Relaxed structures from a DFT study of SiHN(CH3)2 adsorbed on Si-terminated C49-TiSi2(021) (axes a < c < b)

They can include metastable forms and reference structures, such as a clean host or a free molecule. Learned potentials proposed many of the starting structures, and made any amorphous part.

A slab (C2H7NSi61Ti30), relaxed in rev-vdW-DF2 with the first 50 atoms held:
101
Lattice="11.7086 0 0 -1.6479 11.592 0 0 0 25" pbc="T T F"
Si 1.822 2.099 6
Si 10.859 4.418 6
Si 8.188 6.736 6
Si 5.517 9.055 6
Si 2.845 11.373 6
Si 8.806 2.053 6.371
Si 6.135 4.371 6.371
Si 3.464 6.689 6.371
Si 0.793 9.008 6.371
Si 9.83 11.326 6.371
Ti 7.108 0.096 7.026
Ti 4.437 2.414 7.026
Ti 1.766 4.732 7.026
Ti -0.906 7.051 7.026
Ti 8.132 9.369 7.026
Ti 11.299 2.226 7.299
Ti 8.627 4.544 7.299
Ti 5.956 6.863 7.299
Ti 3.285 9.181 7.299
Ti 0.614 11.499 7.299
Si 9.6 0.269 7.954
Si 6.929 2.587 7.954
Si 4.258 4.906 7.954
Si 1.586 7.224 7.954
Si -1.085 9.543 7.954
Si 4.876 0.222 8.325
Si 2.205 2.541 8.325
Si -0.466 4.859 8.325
Si 8.571 7.177 8.325
Si 5.9 9.496 8.325
Si 0.732 0.844 9.162
Si 9.77 3.162 9.162
Si 7.098 5.481 9.162
Si 4.427 7.799 9.162
Si 1.756 10.117 9.162
Si 7.717 0.797 9.533
Si 5.045 3.115 9.533
Si 2.374 5.434 9.533
Si -0.297 7.752 9.533
Si 8.74 10.07 9.533
Ti 3.347 1.158 10.188
Ti 0.676 3.477 10.188
Ti 9.713 5.795 10.188
Ti 7.042 8.114 10.188
Ti 4.371 10.432 10.188
Ti 10.209 0.97 10.46
Ti 7.538 3.289 10.46
Ti 4.866 5.607 10.46
Ti 2.195 7.926 10.46
Ti -0.476 10.244 10.46
Si 3.175 3.656 11.131
Si 0.499 5.977 11.13
Si 9.54 8.291 11.133
Si 6.879 10.61 11.13
Si 5.831 1.331 11.159
Si 1.134 1.332 11.495
Si 10.189 3.646 11.515
Si 7.518 5.96 11.512
Si 4.848 8.268 11.501
Si 2.149 10.569 11.488
Si 8.723 1.947 12.321
Si 6.043 4.27 12.317
Si 3.371 6.576 12.319
Si 9.746 11.219 12.331
Si 0.709 8.936 12.415
Si 3.915 1.87 12.848
Si 1.256 4.155 12.784
Si 10.299 6.461 12.795
Si 7.631 8.776 12.807
Si 5.02 11.092 12.81
Ti 11.26 2.179 13.342
Ti 8.585 4.499 13.337
Ti 5.914 6.81 13.332
Ti 3.277 9.121 13.294
Ti 0.564 11.5 13.318
Ti 6.483 2.066 13.576
Ti 3.781 4.378 13.611
Ti 1.119 6.686 13.591
Ti 10.153 8.987 13.586
Ti 7.504 11.323 13.616
Si 4.775 0.036 14.258
Si 8.499 7.078 14.349
Si 5.835 9.374 14.345
Si 2.053 2.48 14.364
Si -0.524 4.766 14.352
Si 8.889 2.158 14.635
Si 6.222 4.464 14.628
Si 3.547 6.794 14.635
Si 9.956 11.425 14.648
Si 0.91 9.005 14.81
Si 0.963 11.13 15.779
N 2.783 11.576 16.185
H 4.004 2.07 16.311
H 3.439 9.576 16.483
C 4.562 1.301 16.863
H 5.624 1.589 16.906
C 3.534 10.559 16.962
H 4.601 10.831 17.008
H 0.317 11.291 17.129
H 4.159 1.228 17.886
H 3.122 10.512 17.983

A slab (C2H7NSi61Ti30), relaxed in rev-vdW-DF2 with the first 50 atoms held:
101
Lattice="11.7086 0 0 -1.6479 11.592 0 0 0 25" pbc="T T F"
Si 1.822 2.099 6
Si 10.859 4.418 6
Si 8.188 6.736 6
Si 5.517 9.055 6
Si 2.845 11.373 6
Si 8.806 2.053 6.371
Si 6.135 4.371 6.371
Si 3.464 6.689 6.371
Si 0.793 9.008 6.371
Si 9.83 11.326 6.371
Ti 7.108 0.096 7.026
Ti 4.437 2.414 7.026
Ti 1.766 4.732 7.026
Ti -0.906 7.051 7.026
Ti 8.132 9.369 7.026
Ti 11.299 2.226 7.299
Ti 8.627 4.544 7.299
Ti 5.956 6.863 7.299
Ti 3.285 9.181 7.299
Ti 0.614 11.499 7.299
Si 9.6 0.269 7.954
Si 6.929 2.587 7.954
Si 4.258 4.906 7.954
Si 1.586 7.224 7.954
Si -1.085 9.543 7.954
Si 4.876 0.222 8.325
Si 2.205 2.541 8.325
Si -0.466 4.859 8.325
Si 8.571 7.177 8.325
Si 5.9 9.496 8.325
Si 0.732 0.844 9.162
Si 9.77 3.162 9.162
Si 7.098 5.481 9.162
Si 4.427 7.799 9.162
Si 1.756 10.117 9.162
Si 7.717 0.797 9.533
Si 5.045 3.115 9.533
Si 2.374 5.434 9.533
Si -0.297 7.752 9.533
Si 8.74 10.07 9.533
Ti 3.347 1.158 10.188
Ti 0.676 3.477 10.188
Ti 9.713 5.795 10.188
Ti 7.042 8.114 10.188
Ti 4.371 10.432 10.188
Ti 10.209 0.97 10.46
Ti 7.538 3.289 10.46
Ti 4.866 5.607 10.46
Ti 2.195 7.926 10.46
Ti -0.476 10.244 10.46
Si 5.847 1.335 11.134
Si 3.17 3.663 11.133
Si 0.5 5.97 11.134
Si 9.547 8.289 11.137
Si 6.862 10.61 11.153
Si 1.148 1.321 11.515
Si 10.185 3.64 11.514
Si 7.508 5.954 11.51
Si 4.826 8.266 11.505
Si 2.163 10.594 11.509
Si 8.713 1.943 12.32
Si 6.036 4.255 12.324
Si 3.365 6.582 12.316
Si 0.7 8.9 12.345
Si 9.739 11.215 12.325
Si 3.924 1.847 12.785
Si 1.256 4.138 12.812
Si 10.292 6.453 12.821
Si 7.652 8.766 12.801
Si 4.946 11.097 12.813
Ti 11.248 2.172 13.333
Ti 8.578 4.485 13.333
Ti 5.915 6.805 13.311
Ti 3.216 9.139 13.341
Ti 0.574 11.454 13.346
Ti 6.46 2.042 13.615
Ti 3.782 4.401 13.617
Ti 1.136 6.665 13.583
Ti 10.167 8.998 13.628
Ti 7.494 11.331 13.613
Si 4.744 0.161 14.346
Si 2.143 2.444 14.36
Si -0.538 4.755 14.36
Si 8.48 7.07 14.356
Si 5.84 9.376 14.373
Si 8.89 2.143 14.632
Si 6.21 4.468 14.634
Si 9.919 11.421 14.638
Si 3.534 6.779 14.717
Si 0.928 9.092 14.668
Si 3.923 9.306 15.765
H 5.997 7.232 16.498
N 3.897 7.553 16.502
H 1.813 7.669 16.931
H 3.793 10.12 17.024
C 5.141 7.104 17.172
H 5.052 6.039 17.442
C 2.744 7.343 17.416
H 2.659 6.271 17.655
H 5.304 7.702 18.084
H 2.892 7.918 18.343

A slab (C2H7NSi61Ti30), relaxed in rev-vdW-DF2 with the first 50 atoms held:
101
Lattice="11.7086 0 0 -1.6479 11.592 0 0 0 25" pbc="T T F"
Si 1.822 2.099 6
Si 10.859 4.418 6
Si 8.188 6.736 6
Si 5.517 9.055 6
Si 2.845 11.373 6
Si 8.806 2.053 6.371
Si 6.135 4.371 6.371
Si 3.464 6.689 6.371
Si 0.793 9.008 6.371
Si 9.83 11.326 6.371
Ti 7.108 0.096 7.026
Ti 4.437 2.414 7.026
Ti 1.766 4.732 7.026
Ti -0.906 7.051 7.026
Ti 8.132 9.369 7.026
Ti 11.299 2.226 7.299
Ti 8.627 4.544 7.299
Ti 5.956 6.863 7.299
Ti 3.285 9.181 7.299
Ti 0.614 11.499 7.299
Si 9.6 0.269 7.954
Si 6.929 2.587 7.954
Si 4.258 4.906 7.954
Si 1.586 7.224 7.954
Si -1.085 9.543 7.954
Si 4.876 0.222 8.325
Si 2.205 2.541 8.325
Si -0.466 4.859 8.325
Si 8.571 7.177 8.325
Si 5.9 9.496 8.325
Si 0.732 0.844 9.162
Si 9.77 3.162 9.162
Si 7.098 5.481 9.162
Si 4.427 7.799 9.162
Si 1.756 10.117 9.162
Si 7.717 0.797 9.533
Si 5.045 3.115 9.533
Si 2.374 5.434 9.533
Si -0.297 7.752 9.533
Si 8.74 10.07 9.533
Ti 3.347 1.158 10.188
Ti 0.676 3.477 10.188
Ti 9.713 5.795 10.188
Ti 7.042 8.114 10.188
Ti 4.371 10.432 10.188
Ti 10.209 0.97 10.46
Ti 7.538 3.289 10.46
Ti 4.866 5.607 10.46
Ti 2.195 7.926 10.46
Ti -0.476 10.244 10.46
Si 5.841 1.333 11.124
Si 3.173 3.654 11.14
Si 0.5 5.974 11.139
Si 9.538 8.292 11.138
Si 6.864 10.621 11.135
Si 1.143 1.325 11.52
Si 10.191 3.626 11.498
Si 7.506 5.968 11.511
Si 4.843 8.276 11.517
Si 2.171 10.598 11.516
Si 8.711 1.95 12.306
Si 3.375 6.576 12.329
Si 0.699 8.898 12.323
Si 9.729 11.226 12.335
Si 6.082 4.283 12.404
Si 3.92 1.821 12.803
Si 1.262 4.139 12.798
Si 10.297 6.476 12.807
Si 7.613 8.816 12.788
Si 4.946 11.088 12.809
Ti 11.238 2.186 13.347
Ti 8.616 4.508 13.305
Ti 3.233 9.122 13.333
Ti 0.563 11.44 13.337
Ti 5.921 6.836 13.354
Ti 6.466 2.018 13.543
Ti 3.8 4.35 13.605
Ti 1.121 6.679 13.63
Ti 10.156 9.015 13.614
Ti 7.465 11.372 13.622
Si 4.796 0.127 14.349
Si -0.548 4.742 14.339
Si 8.463 7.13 14.335
Si 2.112 2.447 14.355
Si 5.828 9.411 14.366
Si 3.549 6.778 14.645
Si 0.875 9.099 14.634
Si 8.817 2.171 14.713
Si 9.905 11.433 14.651
Si 6.169 4.419 14.788
Si 8.296 4.686 15.799
N 8.738 2.97 16.528
H 10.81 3.431 16.694
H 6.735 2.298 16.779
H 8.362 5.553 17.024
C 7.675 2.334 17.346
C 10.014 2.954 17.284
H 10.306 1.913 17.496
H 7.972 1.303 17.598
H 9.893 3.501 18.233
H 7.523 2.911 18.273

A slab (C2H7NSi61Ti30), relaxed in rev-vdW-DF2 with the first 50 atoms held:
101
Lattice="11.7086 0 0 -1.6479 11.592 0 0 0 25" pbc="T T F"
Si 1.822 2.099 6
Si 10.859 4.418 6
Si 8.188 6.736 6
Si 5.517 9.055 6
Si 2.845 11.373 6
Si 8.806 2.053 6.371
Si 6.135 4.371 6.371
Si 3.464 6.689 6.371
Si 0.793 9.008 6.371
Si 9.83 11.326 6.371
Ti 7.108 0.096 7.026
Ti 4.437 2.414 7.026
Ti 1.766 4.732 7.026
Ti -0.906 7.051 7.026
Ti 8.132 9.369 7.026
Ti 11.299 2.226 7.299
Ti 8.627 4.544 7.299
Ti 5.956 6.863 7.299
Ti 3.285 9.181 7.299
Ti 0.614 11.499 7.299
Si 9.6 0.269 7.954
Si 6.929 2.587 7.954
Si 4.258 4.906 7.954
Si 1.586 7.224 7.954
Si -1.085 9.543 7.954
Si 4.876 0.222 8.325
Si 2.205 2.541 8.325
Si -0.466 4.859 8.325
Si 8.571 7.177 8.325
Si 5.9 9.496 8.325
Si 0.732 0.844 9.162
Si 9.77 3.162 9.162
Si 7.098 5.481 9.162
Si 4.427 7.799 9.162
Si 1.756 10.117 9.162
Si 7.717 0.797 9.533
Si 5.045 3.115 9.533
Si 2.374 5.434 9.533
Si -0.297 7.752 9.533
Si 8.74 10.07 9.533
Ti 3.347 1.158 10.188
Ti 0.676 3.477 10.188
Ti 9.713 5.795 10.188
Ti 7.042 8.114 10.188
Ti 4.371 10.432 10.188
Ti 10.209 0.97 10.46
Ti 7.538 3.289 10.46
Ti 4.866 5.607 10.46
Ti 2.195 7.926 10.46
Ti -0.476 10.244 10.46
Si 5.851 1.337 11.131
Si 3.163 3.653 11.15
Si 0.502 5.977 11.14
Si 9.534 8.3 11.131
Si 6.863 10.605 11.13
Si 1.13 1.29 11.482
Si 10.167 3.634 11.498
Si 7.517 5.957 11.513
Si 4.85 8.284 11.511
Si 2.169 10.592 11.506
Si 8.715 1.951 12.341
Si 6.05 4.265 12.318
Si 3.379 6.593 12.309
Si 0.699 8.899 12.319
Si 9.732 11.21 12.327
Si 3.996 1.83 12.805
Si 1.249 4.177 12.831
Si 10.284 6.503 12.787
Si 7.622 8.776 12.808
Si 4.946 11.102 12.809
Ti 11.248 2.156 13.315
Ti 5.92 6.819 13.334
Ti 3.245 9.136 13.327
Ti 0.578 11.451 13.326
Ti 8.591 4.503 13.351
Ti 6.472 2.054 13.617
Ti 3.813 4.392 13.563
Ti 1.136 6.709 13.59
Ti 10.162 9.014 13.616
Ti 7.466 11.313 13.573
Si 2.08 2.356 14.259
Si 5.816 9.4 14.349
Si 4.785 0.128 14.364
Si -0.571 4.822 14.392
Si 8.501 7.084 14.36
Si 6.222 4.473 14.629
Si 3.563 6.807 14.613
Si 0.882 9.121 14.633
Si 9.863 11.456 14.643
Si 8.919 2.128 14.666
Si -0.23 2.862 15.699
N 1.636 2.67 16.151
H 2.031 4.761 16.177
H 1.504 0.583 16.577
C 2.24 3.871 16.783
H 3.332 3.738 16.869
C 1.921 1.498 17.019
H 3.01 1.372 17.123
H 10.854 2.878 17.068
H 1.812 4.009 17.789
H 1.469 1.662 18.011

A slab (C2H7NSi61Ti30), relaxed in rev-vdW-DF2 with the first 50 atoms held:
101
Lattice="11.7086 0 0 -1.6479 11.592 0 0 0 25" pbc="T T F"
Si 1.822 2.099 6
Si 10.859 4.418 6
Si 8.188 6.736 6
Si 5.517 9.055 6
Si 2.845 11.373 6
Si 8.806 2.053 6.371
Si 6.135 4.371 6.371
Si 3.464 6.689 6.371
Si 0.793 9.008 6.371
Si 9.83 11.326 6.371
Ti 7.108 0.096 7.026
Ti 4.437 2.414 7.026
Ti 1.766 4.732 7.026
Ti -0.906 7.051 7.026
Ti 8.132 9.369 7.026
Ti 11.299 2.226 7.299
Ti 8.627 4.544 7.299
Ti 5.956 6.863 7.299
Ti 3.285 9.181 7.299
Ti 0.614 11.499 7.299
Si 9.6 0.269 7.954
Si 6.929 2.587 7.954
Si 4.258 4.906 7.954
Si 1.586 7.224 7.954
Si -1.085 9.543 7.954
Si 4.876 0.222 8.325
Si 2.205 2.541 8.325
Si -0.466 4.859 8.325
Si 8.571 7.177 8.325
Si 5.9 9.496 8.325
Si 0.732 0.844 9.162
Si 9.77 3.162 9.162
Si 7.098 5.481 9.162
Si 4.427 7.799 9.162
Si 1.756 10.117 9.162
Si 7.717 0.797 9.533
Si 5.045 3.115 9.533
Si 2.374 5.434 9.533
Si -0.297 7.752 9.533
Si 8.74 10.07 9.533
Ti 3.347 1.158 10.188
Ti 0.676 3.477 10.188
Ti 9.713 5.795 10.188
Ti 7.042 8.114 10.188
Ti 4.371 10.432 10.188
Ti 10.209 0.97 10.46
Ti 7.538 3.289 10.46
Ti 4.866 5.607 10.46
Ti 2.195 7.926 10.46
Ti -0.476 10.244 10.46
Si 5.843 1.335 11.133
Si 3.169 3.656 11.139
Si 0.517 5.954 11.125
Si 9.532 8.309 11.11
Si 6.869 10.604 11.14
Si 1.145 1.316 11.509
Si 10.165 3.606 11.489
Si 7.48 5.947 11.497
Si 4.843 8.272 11.52
Si 2.174 10.595 11.516
Si 8.705 1.93 12.325
Si 6.02 4.254 12.322
Si 3.372 6.586 12.328
Si 0.707 8.908 12.337
Si 9.735 11.213 12.318
Si 10.31 6.469 12.671
Si 3.927 1.821 12.803
Si 4.951 11.093 12.808
Si 1.264 4.137 12.878
Si 7.634 8.777 12.873
Ti 11.254 2.151 13.34
Ti 8.566 4.502 13.292
Ti 0.562 11.445 13.34
Ti 5.904 6.809 13.371
Ti 3.243 9.124 13.354
Ti 6.467 2.05 13.608
Ti 3.779 4.362 13.611
Ti 1.084 6.697 13.577
Ti 10.174 9 13.55
Ti 7.484 11.315 13.612
Si 11.007 4.662 14.3
Si 8.607 6.983 14.318
Si 4.805 0.136 14.364
Si 2.139 2.413 14.377
Si 5.814 9.406 14.376
Si 8.901 2.16 14.636
Si 6.2 4.458 14.641
Si 3.517 6.774 14.643
Si 9.901 11.413 14.636
Si 0.901 9.152 14.681
Si -0.67 7.08 15.481
N 10.898 5.189 16.139
H 1.314 5.195 16.326
H 8.8 5.008 16.41
C 0.43 4.876 16.897
H -0.679 7.668 16.873
C 9.729 4.801 16.956
H 0.494 3.79 17.071
H 9.769 3.727 17.202
H 0.412 5.404 17.864
H 9.74 5.386 17.89
